Relaxed structures from a DFT study of these cases:
- a 2-atom Ir cluster on monolayer WSe2
- a single Ir adatom on monolayer WSe2
- a 3-atom Ir cluster on monolayer WSe2
- a 4-atom Ir cluster on monolayer WSe2
- a 5-atom Ir cluster on monolayer WSe2
- a 6-atom Ir cluster on monolayer WSe2

They can include metastable forms and reference structures, such as a clean host or a free molecule. Learned potentials proposed many of the starting structures, and made any amorphous part.

A slab (IrSe32W16, net moment 1 μB), relaxed in r2SCAN+rVV10:
49
Lattice="13.1976 0 0 6.5988 11.4295 0 0 0 21.8" pbc="T T F"
Se 8.239 0.949 1.976
Se 1.648 0.97 1.986
Se 4.951 0.953 1.982
Se 11.552 0.966 1.98
Se 3.289 3.812 1.992
Se 6.592 3.803 1.976
Se 9.889 3.804 1.979
Se 4.946 6.668 1.975
Se 8.262 6.664 1.979
Se 14.824 6.653 2.045
Se 6.607 9.529 1.981
Se 9.913 9.515 1.986
Se 13.195 9.514 1.993
Se 16.496 9.521 1.976
Se 13.191 3.853 2.063
Se 11.582 6.64 2.062
W 3.3 0.001 3.641
W 9.897 0.002 3.634
W 13.199 0.006 3.647
W 8.242 2.853 3.648
W 6.6 5.712 3.633
W 4.955 8.575 3.641
W 8.255 8.57 3.646
W 1.669 2.863 3.675
W 4.944 2.859 3.652
W 11.504 2.859 3.664
W 3.324 5.708 3.666
W 9.877 5.676 3.663
W 13.219 5.728 3.741
W 11.562 8.585 3.675
W 14.854 8.595 3.667
W 13.197 11.424 3.652
Se 1.662 0.935 5.315
Se 8.247 0.948 5.307
Se 11.531 0.934 5.31
Se 4.948 0.952 5.311
Se 3.31 3.812 5.338
Se 6.594 3.811 5.307
Se 9.871 3.794 5.339
Se 4.983 6.673 5.31
Se 8.223 6.662 5.309
Se 6.603 9.527 5.306
Se 9.889 9.544 5.315
Se 13.205 9.531 5.338
Se 16.519 9.551 5.31
Se 13.17 3.614 5.446
Se 11.363 6.741 5.446
Se 15.033 6.774 5.418
Ir 13.217 5.727 6.456

A slab (IrSe32W16, net moment 1 μB), relaxed in PBEsol:
49
Lattice="13.0828 0 0 6.5414 11.33 0 0 0 21.6103" pbc="T T F"
Se 4.909 0.945 1.943
Se 8.166 0.942 1.936
Se 1.634 0.962 1.946
Se 11.453 0.959 1.939
Se 6.534 3.768 1.936
Se 9.803 3.771 1.938
Se 4.902 6.61 1.936
Se 8.191 6.607 1.939
Se 6.55 9.447 1.942
Se 9.827 9.432 1.946
Se 16.352 9.437 1.936
Se 3.26 3.779 1.951
Se 13.077 3.823 2.021
Se 11.484 6.582 2.02
Se 14.69 6.593 2.007
Se 13.08 9.431 1.951
W 3.272 0.001 3.608
W 9.81 0.003 3.6
W 13.084 0.007 3.615
W 1.654 2.839 3.642
W 4.901 2.835 3.62
W 8.171 2.829 3.616
W 11.405 2.837 3.631
W 9.794 5.626 3.631
W 3.293 5.657 3.634
W 6.543 5.662 3.6
W 4.911 8.501 3.61
W 8.184 8.495 3.615
W 11.462 8.51 3.642
W 14.723 8.52 3.635
W 13.082 11.324 3.621
W 13.099 5.676 3.71
Se 1.648 0.927 5.292
Se 4.905 0.944 5.286
Se 8.176 0.94 5.284
Se 11.429 0.926 5.286
Se 3.279 3.78 5.315
Se 6.537 3.778 5.284
Se 9.788 3.763 5.317
Se 4.94 6.614 5.286
Se 8.151 6.603 5.286
Se 6.546 9.444 5.283
Se 13.09 9.446 5.315
Se 9.803 9.461 5.292
Se 16.375 9.469 5.286
Se 13.055 3.567 5.426
Se 11.251 6.69 5.425
Se 14.913 6.721 5.397
Ir 13.096 5.673 6.421

A slab (IrSe32W16, net moment 1 μB), relaxed in rev-vdW-DF2:
49
Lattice="13.2181 0 0 6.609 11.4472 0 0 0 21.8338" pbc="T T F"
Se 1.651 0.972 1.976
Se 4.959 0.955 1.972
Se 8.251 0.951 1.965
Se 11.571 0.968 1.97
Se 3.294 3.818 1.979
Se 6.602 3.808 1.965
Se 9.904 3.81 1.964
Se 4.953 6.679 1.964
Se 8.275 6.675 1.969
Se 14.845 6.663 2.036
Se 6.617 9.544 1.971
Se 9.928 9.529 1.976
Se 13.215 9.529 1.98
Se 16.522 9.535 1.965
Se 13.212 3.86 2.051
Se 11.6 6.651 2.051
W 3.306 0.001 3.646
W 9.911 0.002 3.638
W 6.61 5.72 3.638
W 4.962 8.588 3.648
W 13.22 0.007 3.653
W 1.672 2.868 3.68
W 4.951 2.864 3.657
W 8.256 2.858 3.653
W 11.52 2.867 3.669
W 3.329 5.716 3.671
W 9.895 5.682 3.668
W 13.235 5.734 3.746
W 8.268 8.584 3.653
W 11.581 8.599 3.681
W 14.877 8.61 3.672
W 13.218 11.441 3.657
Se 1.666 0.937 5.338
Se 8.26 0.95 5.329
Se 11.547 0.936 5.331
Se 4.956 0.953 5.332
Se 6.605 3.816 5.329
Se 4.992 6.683 5.333
Se 8.236 6.671 5.331
Se 6.613 9.542 5.329
Se 9.905 9.559 5.338
Se 16.545 9.567 5.333
Se 3.314 3.819 5.36
Se 9.887 3.801 5.363
Se 15.066 6.789 5.443
Se 13.226 9.545 5.36
Se 13.19 3.608 5.473
Se 11.371 6.756 5.472
Ir 13.234 5.734 6.48

A slab (Ir2Se32W16, net moment 2 μB), relaxed in r2SCAN+rVV10:
50
Lattice="13.1976 0 0 6.5988 11.4295 0 0 0 21.8" pbc="T T F"
Se 1.641 0.979 2.043
Se 4.927 0.965 2.022
Se 8.224 0.955 1.993
Se 11.52 0.97 1.968
Se 3.272 3.803 2.043
Se 6.601 3.804 1.986
Se 9.925 3.8 2.007
Se 11.57 6.649 2.007
Se 4.953 6.663 1.952
Se 8.266 6.657 1.985
Se 14.818 6.682 1.968
Se 6.604 9.523 1.951
Se 9.904 9.525 1.986
Se 13.184 9.545 1.993
Se 16.473 9.538 1.962
Se 13.254 3.777 2.072
W 9.887 0.004 3.646
W 6.602 5.713 3.64
W 16.473 5.781 3.625
W 8.251 8.57 3.64
W 14.838 8.58 3.646
W 18.139 8.577 3.605
W 19.727 11.417 3.624
W 6.586 0.008 3.675
W 11.558 2.816 3.682
W 4.965 2.875 3.681
W 8.252 2.857 3.657
W 9.911 5.707 3.663
W 13.239 5.727 3.682
W 11.55 8.569 3.657
W 9.891 11.406 3.68
W 1.692 2.833 3.751
Se 11.525 0.923 5.339
Se 8.245 0.953 5.325
Se 6.632 3.823 5.33
Se 9.901 3.801 5.327
Se 4.957 6.708 5.285
Se 8.246 6.668 5.308
Se 11.557 6.668 5.326
Se 14.861 6.702 5.339
Se 6.567 9.497 5.285
Se 9.903 9.489 5.329
Se 13.195 9.527 5.325
Se 16.499 9.524 5.293
Se 1.579 0.69 5.398
Se 4.895 0.984 5.373
Se 13.165 3.829 5.431
Se 3.492 4.003 5.399
Ir 1.937 2.692 6.517
Ir 3.839 1.594 7.515

A slab (Ir2Se32W16, net moment 4 μB), relaxed in r2SCAN+rVV10:
50
Lattice="13.1976 0 0 6.5988 11.4295 0 0 0 21.8" pbc="T T F"
Se 4.953 0.949 1.987
Se 11.543 0.949 1.987
Se 1.65 0.953 1.991
Se 8.248 0.952 1.987
Se 3.298 3.815 1.988
Se 6.601 3.81 1.984
Se 9.896 3.81 1.985
Se 13.199 3.815 1.988
Se 4.949 6.667 1.986
Se 8.248 6.665 1.984
Se 11.547 6.666 1.986
Se 14.847 6.696 2.048
Se 6.593 9.524 1.986
Se 9.904 9.523 1.986
Se 13.223 9.51 2.048
Se 16.472 9.511 2.048
W 4.95 2.858 3.647
W 11.547 2.858 3.647
W 8.249 8.571 3.645
W 6.606 0.021 3.664
W 9.89 0.021 3.665
W 8.248 2.857 3.653
W 14.847 2.861 3.654
W 3.323 5.711 3.664
W 6.599 5.715 3.652
W 9.898 5.714 3.653
W 13.174 5.711 3.664
W 4.964 8.554 3.663
W 11.533 8.554 3.663
W 14.848 8.572 3.746
W 9.901 11.428 3.653
W 19.794 11.428 3.653
Se 1.65 0.952 5.315
Se 4.941 0.967 5.32
Se 8.248 0.967 5.337
Se 11.556 0.967 5.321
Se 3.308 3.796 5.321
Se 6.599 3.81 5.315
Se 9.897 3.81 5.315
Se 13.188 3.796 5.321
Se 4.962 6.66 5.335
Se 8.248 6.667 5.314
Se 11.535 6.661 5.335
Se 6.616 9.524 5.319
Se 9.881 9.524 5.319
Se 14.847 6.553 5.386
Se 13.095 9.582 5.387
Se 16.601 9.582 5.389
Ir 14.847 8.571 6.723
Ir 14.847 8.583 9.015

A slab (Ir2Se32W16, net moment 2 μB), relaxed in r2SCAN+rVV10:
50
Lattice="13.1976 0 0 6.5988 11.4295 0 0 0 21.8" pbc="T T F"
Se 8.263 0.941 1.924
Se 1.638 0.975 1.937
Se 4.955 0.951 1.923
Se 11.562 0.96 1.95
Se 3.296 3.812 1.934
Se 6.602 3.807 1.923
Se 9.918 3.76 1.894
Se 4.926 6.666 1.938
Se 8.236 6.662 1.903
Se 9.9 9.539 1.908
Se 13.243 9.527 1.901
Se 13.192 3.892 2.049
Se 14.775 6.631 2.049
Se 11.545 6.668 1.961
Se 6.604 9.521 1.963
Se 16.495 9.508 1.951
W 0.008 0.009 3.615
W 3.293 0.007 3.585
W 8.26 2.846 3.582
W 11.532 2.85 3.638
W 1.687 2.861 3.623
W 4.953 2.856 3.591
W 3.318 5.68 3.622
W 6.594 5.719 3.584
W 9.855 5.66 3.555
W 4.946 8.561 3.616
W 8.277 8.558 3.599
W 11.569 8.629 3.566
W 14.844 8.589 3.641
W 13.21 11.423 3.585
W 16.505 11.425 3.603
W 13.083 5.782 3.754
Se 4.958 0.949 5.246
Se 6.608 3.805 5.245
Se 1.668 0.94 5.278
Se 11.544 0.929 5.285
Se 8.248 0.952 5.257
Se 3.329 3.793 5.294
Se 9.885 3.801 5.271
Se 4.972 6.657 5.278
Se 8.258 6.654 5.268
Se 6.616 9.515 5.263
Se 9.914 9.532 5.267
Se 13.195 9.538 5.276
Se 16.515 9.54 5.286
Se 13.213 3.706 5.363
Se 14.95 6.705 5.362
Ir 11.127 6.891 5.384
Ir 13.052 5.807 6.515
Se 11.365 6.773 7.804

A slab (Ir2Se32W16, net moment 2 μB), relaxed in PBEsol:
50
Lattice="13.0828 0 0 6.5414 11.33 0 0 0 21.6103" pbc="T T F"
Se 11.419 0.964 1.926
Se 6.541 3.769 1.946
Se 4.91 6.602 1.908
Se 8.194 6.599 1.947
Se 14.686 6.624 1.926
Se 6.549 9.441 1.908
Se 9.819 9.446 1.946
Se 16.328 9.456 1.919
Se 8.151 0.945 1.952
Se 1.631 0.976 2.006
Se 4.885 0.956 1.979
Se 13.14 3.744 2.028
Se 3.24 3.765 2.006
Se 9.838 3.766 1.968
Se 11.469 6.592 1.968
Se 13.069 9.463 1.952
W 6.526 0.009 3.643
W 9.801 0.004 3.612
W 8.178 2.831 3.624
W 6.542 5.662 3.607
W 9.825 5.658 3.632
W 16.329 5.731 3.59
W 8.179 8.499 3.607
W 11.45 8.497 3.624
W 14.71 8.505 3.612
W 17.98 8.503 3.568
W 19.555 11.318 3.59
W 1.667 2.814 3.723
W 4.923 2.842 3.651
W 11.461 2.792 3.65
W 13.125 5.674 3.65
W 9.812 11.311 3.651
Se 8.174 0.944 5.3
Se 11.425 0.914 5.314
Se 6.574 3.789 5.307
Se 9.813 3.767 5.302
Se 8.173 6.612 5.282
Se 11.456 6.613 5.302
Se 14.733 6.643 5.314
Se 4.913 6.653 5.259
Se 6.507 9.413 5.259
Se 9.817 9.407 5.307
Se 13.082 9.444 5.3
Se 16.357 9.44 5.267
Se 1.566 0.659 5.38
Se 4.844 0.98 5.37
Se 13.045 3.798 5.411
Se 3.483 3.98 5.38
Ir 1.92 2.668 6.485
Ir 3.8 1.583 7.453

A slab (Ir2Se32W16, net moment 2 μB), relaxed in rev-vdW-DF2:
50
Lattice="13.2181 0 0 6.609 11.4472 0 0 0 21.8338" pbc="T T F"
Se 4.961 6.672 1.937
Se 6.616 9.538 1.937
Se 16.498 9.553 1.948
Se 1.647 0.982 2.037
Se 4.935 0.966 2.01
Se 8.236 0.956 1.981
Se 11.537 0.973 1.954
Se 3.277 3.806 2.037
Se 6.609 3.808 1.977
Se 9.94 3.806 1.997
Se 8.279 6.667 1.976
Se 11.588 6.659 1.997
Se 14.839 6.693 1.954
Se 9.92 9.543 1.976
Se 13.203 9.56 1.981
Se 13.276 3.782 2.06
W 9.902 0.004 3.649
W 6.609 5.721 3.645
W 16.498 5.794 3.626
W 8.263 8.586 3.645
W 14.861 8.593 3.649
W 18.166 8.591 3.606
W 19.754 11.433 3.626
W 6.594 0.008 3.678
W 11.579 2.82 3.687
W 4.975 2.873 3.691
W 8.264 2.86 3.663
W 9.927 5.716 3.67
W 13.261 5.734 3.687
W 11.568 8.584 3.663
W 9.913 11.426 3.691
W 1.689 2.841 3.763
Se 8.258 0.953 5.346
Se 9.917 3.806 5.348
Se 4.964 6.722 5.305
Se 8.258 6.679 5.329
Se 11.576 6.679 5.348
Se 6.574 9.51 5.305
Se 13.217 9.543 5.346
Se 16.524 9.539 5.312
Se 1.578 0.672 5.421
Se 11.541 0.924 5.36
Se 4.897 0.989 5.415
Se 6.644 3.829 5.355
Se 3.511 4.021 5.422
Se 14.884 6.714 5.36
Se 9.919 9.502 5.354
Se 13.187 3.833 5.452
Ir 1.958 2.685 6.555
Ir 3.843 1.597 7.552

A slab (Ir2Se32W16), relaxed in PBEsol:
50
Lattice="13.0828 0 0 6.5414 11.33 0 0 0 21.6103" pbc="T T F"
Se 1.635 0.944 1.947
Se 4.919 0.933 1.944
Se 8.177 0.943 1.937
Se 11.434 0.933 1.945
Se 3.267 3.793 1.944
Se 6.545 3.778 1.932
Se 9.809 3.779 1.933
Se 13.086 3.794 1.945
Se 4.906 6.609 1.936
Se 8.177 6.605 1.933
Se 11.448 6.61 1.938
Se 6.525 9.436 1.944
Se 9.828 9.436 1.945
Se 14.718 6.666 2.026
Se 13.132 9.413 2.026
Se 16.304 9.413 2.025
W 6.572 0.024 3.631
W 9.781 0.024 3.631
W 4.911 2.835 3.603
W 8.177 2.832 3.612
W 11.443 2.835 3.603
W 14.718 2.84 3.616
W 3.307 5.679 3.631
W 6.542 5.665 3.611
W 9.812 5.665 3.613
W 13.046 5.68 3.632
W 4.912 8.459 3.631
W 8.177 8.492 3.603
W 11.442 8.459 3.632
W 9.818 11.327 3.615
W 19.618 11.326 3.616
W 14.718 8.498 3.763
Se 1.635 0.944 5.283
Se 4.902 0.963 5.284
Se 8.177 0.97 5.323
Se 11.451 0.963 5.285
Se 3.285 3.764 5.284
Se 6.544 3.778 5.281
Se 9.81 3.778 5.282
Se 13.068 3.764 5.285
Se 4.929 6.596 5.322
Se 8.177 6.607 5.281
Se 11.425 6.597 5.325
Se 6.559 9.435 5.285
Se 9.793 9.436 5.285
Se 14.719 6.455 5.408
Se 12.948 9.519 5.409
Se 16.488 9.517 5.407
Ir 14.719 8.498 6.679
Ir 14.716 8.504 8.897

A slab (Ir2Se32W16, net moment 4 μB), relaxed in rev-vdW-DF2:
50
Lattice="13.2181 0 0 6.609 11.4472 0 0 0 21.8338" pbc="T T F"
Se 1.653 0.954 1.983
Se 4.959 0.952 1.976
Se 8.261 0.956 1.972
Se 11.564 0.951 1.976
Se 3.304 3.819 1.976
Se 6.609 3.816 1.974
Se 9.914 3.815 1.973
Se 13.219 3.819 1.977
Se 4.958 6.676 1.973
Se 8.261 6.678 1.974
Se 11.565 6.677 1.974
Se 14.87 6.707 2.04
Se 6.606 9.539 1.976
Se 9.917 9.539 1.976
Se 13.245 9.524 2.039
Se 16.496 9.524 2.039
W 6.618 0.024 3.666
W 9.904 0.024 3.666
W 4.957 2.862 3.655
W 8.261 2.862 3.657
W 11.565 2.862 3.655
W 14.87 2.866 3.661
W 3.329 5.719 3.668
W 6.609 5.724 3.657
W 9.913 5.724 3.657
W 13.194 5.719 3.669
W 4.972 8.566 3.667
W 8.261 8.585 3.655
W 11.55 8.567 3.668
W 9.917 11.445 3.661
W 19.824 11.445 3.661
W 14.87 8.585 3.755
Se 1.652 0.954 5.338
Se 4.951 0.968 5.343
Se 11.571 0.968 5.343
Se 3.314 3.803 5.344
Se 6.612 3.817 5.337
Se 9.911 3.817 5.337
Se 13.208 3.802 5.344
Se 8.262 6.675 5.337
Se 6.624 9.537 5.343
Se 9.898 9.537 5.344
Se 8.261 0.968 5.357
Se 14.871 6.551 5.41
Se 4.969 6.671 5.357
Se 11.553 6.671 5.357
Se 13.112 9.603 5.408
Se 16.627 9.6 5.407
Ir 14.87 8.586 6.769
Ir 14.864 8.581 9.069

A slab (Ir3Se32W16, net moment 1 μB), relaxed in r2SCAN+rVV10:
51
Lattice="13.1976 0 0 6.5988 11.4295 0 0 0 21.8" pbc="T T F"
Se 11.554 0.949 1.986
Se 1.647 0.956 1.994
Se 4.94 0.951 1.983
Se 8.249 0.957 2.035
Se 3.297 3.811 1.997
Se 6.603 3.808 2.034
Se 9.895 3.808 2.035
Se 13.203 3.811 1.994
Se 4.947 6.669 1.997
Se 8.245 6.676 1.983
Se 11.555 6.67 1.988
Se 14.85 6.666 2.007
Se 6.595 9.525 1.995
Se 9.898 9.524 1.991
Se 13.199 9.517 1.988
Se 16.498 9.52 1.994
W 0 0 3.66
W 3.296 0 3.656
W 4.925 2.837 3.663
W 11.575 2.839 3.662
W 8.248 2.858 3.704
W 14.847 2.861 3.663
W 3.305 5.711 3.669
W 6.604 5.745 3.663
W 13.193 5.713 3.666
W 9.897 5.753 3.655
W 8.248 8.575 3.656
W 11.551 8.57 3.656
W 14.847 8.577 3.666
W 18.143 8.57 3.664
W 13.164 11.411 3.655
W 16.527 11.415 3.662
Se 1.65 0.949 5.324
Se 4.935 0.939 5.336
Se 8.239 0.891 5.322
Se 11.561 0.945 5.34
Se 3.293 3.807 5.335
Se 6.557 3.834 5.328
Se 9.946 3.849 5.323
Se 13.204 3.809 5.334
Se 4.949 6.674 5.336
Se 8.253 6.687 5.336
Se 11.55 6.677 5.33
Se 14.846 6.668 5.327
Se 6.602 9.526 5.325
Se 9.896 9.526 5.32
Se 13.19 9.518 5.33
Se 16.501 9.519 5.335
Ir 8.235 1.418 7.577
Ir 7.109 3.515 7.598
Ir 9.488 3.588 7.578

A slab (Ir3Se32W16, net moment 1 μB), relaxed in r2SCAN+rVV10:
51
Lattice="13.1976 0 0 6.5988 11.4295 0 0 0 21.8" pbc="T T F"
Se 9.87 9.541 1.944
Se 1.643 0.954 1.968
Se 4.968 0.963 1.977
Se 8.263 0.967 1.997
Se 11.543 0.954 2
Se 3.328 3.82 1.982
Se 6.62 3.812 2.001
Se 9.917 3.801 2.018
Se 13.214 3.82 2.034
Se 4.924 6.659 2.011
Se 8.221 6.671 1.972
Se 11.556 6.672 2.028
Se 6.576 9.522 1.998
Se 13.243 9.547 1.958
Se 16.48 9.508 2.015
Se 14.82 6.635 2.051
W 3.299 0.003 3.622
W 1.716 2.845 3.641
W 8.243 8.571 3.644
W 11.552 8.677 3.603
W 6.613 0.004 3.651
W 13.196 0.004 3.657
W 11.56 2.84 3.689
W 4.963 2.86 3.657
W 8.263 2.855 3.677
W 3.297 5.674 3.687
W 6.592 5.719 3.662
W 9.842 5.725 3.658
W 13.185 5.693 3.707
W 14.817 8.571 3.687
W 18.133 8.563 3.674
W 16.492 11.426 3.667
Se 11.416 6.829 5.213
Se 1.677 0.933 5.305
Se 4.951 0.948 5.303
Se 11.542 0.922 5.339
Se 8.249 0.953 5.336
Se 3.327 3.783 5.348
Se 6.607 3.81 5.331
Se 4.947 6.658 5.339
Se 8.221 6.682 5.332
Se 6.6 9.525 5.318
Se 16.487 9.524 5.337
Se 9.887 9.552 5.305
Se 13.181 9.55 5.332
Se 13.265 3.586 5.416
Se 9.936 3.831 5.384
Se 14.88 6.677 5.428
Ir 12.9 5.625 6.519
Ir 10.724 4.797 7.465
Ir 11.016 7.163 7.511

A slab (Ir3Se32W16, net moment 3 μB), relaxed in r2SCAN+rVV10:
51
Lattice="13.1976 0 0 6.5988 11.4295 0 0 0 21.8" pbc="T T F"
Se 1.641 0.941 2.001
Se 11.557 0.943 2.002
Se 4.951 0.971 2.011
Se 8.246 0.969 2.01
Se 3.3 3.784 1.981
Se 9.899 3.785 1.981
Se 13.197 3.788 1.982
Se 4.976 6.645 2.027
Se 8.221 6.645 2.027
Se 11.548 6.669 1.959
Se 14.846 6.67 1.96
Se 6.599 9.53 2.007
Se 9.902 9.534 1.976
Se 13.198 9.541 1.987
Se 16.492 9.533 1.976
Se 6.598 3.846 2.066
W 9.929 5.685 3.632
W 13.197 5.711 3.624
W 16.466 5.685 3.631
W 8.264 8.58 3.645
W 11.546 8.573 3.64
W 14.849 8.573 3.642
W 18.132 8.581 3.644
W 0 0.002 3.685
W 6.598 0.008 3.668
W 1.651 2.849 3.66
W 11.547 2.849 3.662
W 4.92 2.874 3.688
W 8.278 2.874 3.685
W 6.598 5.734 3.744
W 9.897 11.427 3.661
W 16.499 11.427 3.661
Se 4.94 0.946 5.334
Se 8.257 0.948 5.332
Se 1.654 0.953 5.337
Se 11.544 0.952 5.337
Se 3.273 3.819 5.343
Se 9.922 3.819 5.343
Se 13.199 3.816 5.31
Se 11.572 6.661 5.297
Se 14.823 6.66 5.297
Se 6.599 9.473 5.338
Se 9.91 9.527 5.321
Se 13.197 9.515 5.311
Se 16.487 9.527 5.32
Se 6.6 3.758 5.401
Se 4.766 6.733 5.379
Se 8.431 6.733 5.38
Ir 6.598 5.86 6.645
Ir 6.581 8.265 7.55
Ir 6.616 6.429 8.962

A slab (Ir3Se32W16, net moment 3 μB), relaxed in r2SCAN+rVV10:
51
Lattice="13.1976 0 0 6.5988 11.4295 0 0 0 21.8" pbc="T T F"
Se 8.205 0.972 1.939
Se 11.591 0.972 1.939
Se 1.654 0.931 2.009
Se 4.945 0.931 2.009
Se 3.299 3.807 1.986
Se 6.587 3.82 1.969
Se 9.898 3.829 1.965
Se 13.21 3.821 1.969
Se 4.95 6.671 2.017
Se 8.254 6.683 1.995
Se 11.543 6.683 1.995
Se 14.846 6.671 2.017
Se 6.593 9.503 2.037
Se 9.898 9.509 2.032
Se 13.203 9.503 2.037
Se 16.497 9.514 2.035
W 9.899 0.13 3.583
W 8.24 2.866 3.622
W 11.557 2.866 3.622
W 4.953 2.855 3.65
W 14.843 2.855 3.65
W 3.299 5.702 3.666
W 6.624 5.707 3.652
W 9.898 5.719 3.655
W 13.172 5.707 3.652
W 4.981 8.544 3.699
W 14.815 8.544 3.699
W 8.244 8.555 3.695
W 11.552 8.556 3.695
W 9.898 11.418 3.684
W 13.212 11.428 3.673
W 19.782 11.428 3.673
Se 16.497 9.702 5.162
Se 1.643 0.961 5.329
Se 4.956 0.961 5.329
Se 8.253 0.996 5.306
Se 11.543 0.996 5.306
Se 3.299 3.779 5.318
Se 6.612 3.799 5.31
Se 9.898 3.804 5.292
Se 13.185 3.799 5.309
Se 8.256 6.644 5.344
Se 11.54 6.644 5.344
Se 4.967 6.542 5.393
Se 14.829 6.542 5.393
Se 9.898 9.516 5.357
Se 6.639 9.555 5.447
Se 13.157 9.555 5.446
Ir 15.134 8.589 6.687
Ir 17.861 8.59 6.686
Ir 16.498 8.513 8.662

A slab (Ir3Se32W16, net moment 1 μB), relaxed in PBEsol:
51
Lattice="13.0828 0 0 6.5414 11.33 0 0 0 21.6103" pbc="T T F"
Se 1.627 0.948 1.929
Se 4.924 0.956 1.936
Se 3.297 3.787 1.942
Se 8.148 6.612 1.931
Se 9.781 9.46 1.901
Se 13.133 9.466 1.911
Se 11.443 0.947 1.959
Se 8.191 0.961 1.956
Se 6.563 3.778 1.961
Se 9.833 3.764 1.972
Se 13.098 3.788 1.996
Se 4.88 6.601 1.973
Se 11.457 6.612 1.992
Se 14.69 6.576 2.01
Se 6.519 9.439 1.962
Se 16.336 9.425 1.976
W 3.27 0.004 3.59
W 6.555 0.004 3.616
W 13.081 0.006 3.626
W 1.701 2.824 3.612
W 4.919 2.835 3.625
W 8.193 2.832 3.646
W 6.535 5.668 3.63
W 9.752 5.667 3.623
W 8.175 8.494 3.614
W 17.974 8.488 3.643
W 11.455 8.611 3.564
W 16.349 11.328 3.633
W 11.457 2.816 3.659
W 3.266 5.623 3.656
W 13.076 5.642 3.679
W 14.686 8.496 3.655
Se 11.31 6.776 5.17
Se 1.664 0.926 5.283
Se 4.908 0.939 5.278
Se 8.176 0.944 5.31
Se 11.44 0.913 5.316
Se 3.298 3.749 5.327
Se 6.547 3.776 5.307
Se 4.905 6.599 5.316
Se 8.152 6.621 5.312
Se 6.544 9.442 5.293
Se 16.343 9.444 5.312
Se 9.804 9.466 5.284
Se 13.065 9.468 5.309
Se 13.146 3.544 5.4
Se 9.851 3.796 5.368
Se 14.758 6.624 5.411
Ir 12.789 5.586 6.489
Ir 10.608 4.774 7.42
Ir 10.894 7.13 7.464

A slab (Ir3Se32W16, net moment 1 μB), relaxed in rev-vdW-DF2:
51
Lattice="13.2181 0 0 6.609 11.4472 0 0 0 21.8338" pbc="T T F"
Se 9.885 9.557 1.931
Se 13.265 9.563 1.943
Se 1.645 0.957 1.956
Se 4.975 0.965 1.965
Se 8.275 0.969 1.985
Se 11.561 0.956 1.988
Se 3.332 3.826 1.969
Se 6.63 3.817 1.989
Se 9.934 3.806 2.004
Se 13.233 3.827 2.027
Se 14.842 6.645 2.042
Se 4.931 6.669 2.001
Se 8.234 6.679 1.962
Se 11.574 6.682 2.024
Se 6.586 9.537 1.989
Se 16.505 9.523 2.005
W 3.304 0.004 3.626
W 1.721 2.851 3.647
W 11.573 8.7 3.606
W 6.623 0.004 3.655
W 13.217 0.005 3.662
W 11.575 2.844 3.696
W 4.97 2.865 3.662
W 8.276 2.86 3.682
W 3.301 5.681 3.693
W 6.603 5.726 3.667
W 9.853 5.727 3.665
W 13.209 5.701 3.719
W 8.258 8.583 3.65
W 14.838 8.585 3.693
W 18.16 8.576 3.68
W 16.517 11.445 3.671
Se 11.432 6.844 5.223
Se 1.681 0.934 5.328
Se 4.959 0.95 5.323
Se 6.611 9.54 5.339
Se 9.902 9.569 5.327
Se 11.558 0.922 5.362
Se 8.261 0.955 5.357
Se 13.284 3.583 5.44
Se 3.332 3.788 5.372
Se 6.616 3.815 5.353
Se 9.953 3.835 5.413
Se 4.956 6.667 5.361
Se 8.232 6.691 5.356
Se 16.512 9.54 5.358
Se 13.202 9.567 5.357
Se 14.909 6.69 5.455
Ir 12.921 5.634 6.554
Ir 10.731 4.805 7.507
Ir 11.021 7.173 7.561

A slab (Ir3Se32W16, net moment 3 μB), relaxed in PBEsol:
51
Lattice="13.0828 0 0 6.5414 11.33 0 0 0 21.6103" pbc="T T F"
Se 3.273 3.755 1.944
Se 9.81 3.755 1.944
Se 13.083 3.755 1.944
Se 11.446 6.611 1.922
Se 14.719 6.611 1.922
Se 9.816 9.45 1.933
Se 13.083 9.458 1.946
Se 16.35 9.45 1.933
Se 1.627 0.934 1.961
Se 11.456 0.934 1.96
Se 4.907 0.963 1.97
Se 8.175 0.963 1.969
Se 6.541 3.811 2.027
Se 4.934 6.585 1.99
Se 8.148 6.586 1.99
Se 6.542 9.45 1.961
W 6.541 0.008 3.634
W 1.637 2.825 3.629
W 11.446 2.825 3.629
W 9.84 5.637 3.606
W 16.325 5.636 3.605
W 13.082 5.662 3.593
W 8.187 8.508 3.61
W 11.444 8.498 3.607
W 14.721 8.498 3.607
W 17.979 8.509 3.609
W 9.809 11.326 3.627
W 16.356 11.326 3.626
W 0 0 3.653
W 4.877 2.848 3.657
W 8.206 2.848 3.656
W 6.541 5.68 3.711
Se 1.641 0.944 5.311
Se 4.896 0.933 5.308
Se 8.187 0.933 5.308
Se 11.442 0.943 5.311
Se 3.246 3.787 5.321
Se 9.837 3.786 5.321
Se 13.083 3.783 5.286
Se 11.472 6.605 5.275
Se 14.693 6.605 5.275
Se 6.542 9.387 5.319
Se 9.822 9.443 5.294
Se 13.083 9.432 5.285
Se 16.344 9.444 5.294
Se 6.542 3.711 5.376
Se 4.729 6.686 5.36
Se 8.353 6.685 5.36
Ir 6.54 5.784 6.624
Ir 6.515 8.186 7.481
Ir 6.56 6.364 8.93
